Relaxed structures: F-43m LiZnN(110) on Fm-3m ZrO2(110)

1 cell of LiZnN(110) on 1 of ZrO2(110), with [1-10] along [1-10]; the film is strained by +4.5% and +4.5% in the plane and −2.2% along its normal. The learned potential PET-MAD placed the film on the substrate, for up to three pairs of terminations. DFT then relaxed up to 6 Å on each side of the interface, with the rest of the substrate held and the rest of the film rigid, and the same atoms of each slab alone.

The interface (13 Li, 13 N, 22 O, 13 Zn and 11 Zr atoms), relaxed in r2SCAN+rVV10:
72
Lattice="3.5926 0 0 0 5.0807 0 0 0 53.76" pbc="T T F"
O 1.797 1.227 6.756
O 1.796 3.863 6.756
Zr 0.001 5.079 7.02
Zr 1.798 2.539 8.41
O 0.001 1.272 8.593
O 0.002 3.796 8.592
O 1.797 1.271 10.386
O 1.797 3.819 10.386
Zr 0 0 10.46
O 0 1.27 12.175
Zr 1.796 2.54 12.175
O 0 3.811 12.175
Zr 0 0 13.971
O 1.796 1.27 13.971
O 1.796 3.811 13.971
O 0 1.27 15.768
Zr 1.796 2.54 15.768
O 0 3.811 15.768
Zr 0 0 17.564
O 1.796 1.27 17.564
O 1.796 3.811 17.564
O 0 1.27 19.36
Zr 1.796 2.54 19.36
O 0 3.811 19.36
Zr 0.001 5.059 21.133
O 1.797 1.153 21.165
O 1.796 3.693 21.153
O 3.592 3.85 22.905
O 0 1.337 22.99
Zr 1.796 2.562 23.004
O 1.796 3.893 24.615
Zr 0 5.063 24.652
O 1.797 1.336 24.987
Li 1.804 2.97 26.212
N 3.591 4.675 26.777
Zn 1.795 0.546 26.958
N 1.796 2.05 28.342
Zn 0.003 3.33 28.275
Li 3.591 0.851 28.465
Li 1.797 3.263 29.999
N 0 4.576 30.037
Zn 1.796 0.732 30.067
Li 0.001 0.75 31.706
N 1.797 2.034 31.705
Zn 3.592 3.304 31.706
Zn 1.796 0.764 33.386
Li 1.797 3.29 33.387
N 0 4.574 33.386
Li 0.001 0.75 35.067
N 1.797 2.034 35.067
Zn 3.592 3.304 35.067
Zn 1.796 0.764 36.748
Li 1.797 3.29 36.748
N 0 4.574 36.747
Li 0.001 0.75 38.428
N 1.797 2.034 38.428
Zn 3.592 3.304 38.428
Zn 1.796 0.764 40.109
Li 1.797 3.29 40.109
N 0 4.574 40.109
Li 0.001 0.75 41.79
N 1.797 2.034 41.789
Zn 3.592 3.304 41.789
Zn 1.796 0.743 43.444
N 0.002 4.581 43.441
Li 1.797 3.282 43.473
Li 0 0.853 45.075
N 1.798 2.046 45.199
Zn 3.592 3.343 45.175
Zn 1.796 0.476 46.581
N 0.001 4.636 46.707
Li 1.799 3.264 47.024

The strained slab of F-43m LiZnN(110) alone (13 Li, 13 N and 13 Zn atoms), relaxed in r2SCAN+rVV10:
39
Lattice="3.5926 0 0 0 5.0807 0 0 0 33.6" pbc="T T F"
Li 2.038 3.192 6.526
N 3.499 4.631 6.839
Zn 1.691 0.426 6.959
N 1.763 2.03 8.343
Zn 0.081 3.361 8.381
Li 3.52 0.883 8.454
Zn 1.765 0.725 10.097
Li 1.833 3.249 10.071
N 3.59 4.573 10.106
Li 0 0.741 11.755
N 1.796 2.025 11.755
Zn 3.592 3.295 11.755
Zn 1.795 0.755 13.436
Li 1.797 3.281 13.436
N 0 4.565 13.436
Li 0 0.741 15.117
N 1.796 2.025 15.116
Zn 3.592 3.295 15.117
Zn 1.795 0.755 16.797
Li 1.797 3.281 16.797
N 0 4.565 16.797
Li 0 0.741 18.478
N 1.796 2.025 18.477
Zn 3.592 3.295 18.478
Zn 1.795 0.755 20.158
Li 1.797 3.281 20.159
N 0 4.565 20.158
Li 0 0.741 21.839
N 1.796 2.025 21.839
Zn 3.592 3.295 21.839
Zn 1.796 0.734 23.493
Li 1.796 3.273 23.523
N 0.001 4.571 23.491
Li 0 0.844 25.125
N 1.797 2.037 25.249
Zn 3.592 3.334 25.225
Zn 1.796 0.467 26.63
N 0.001 4.627 26.757
Li 1.798 3.255 27.074
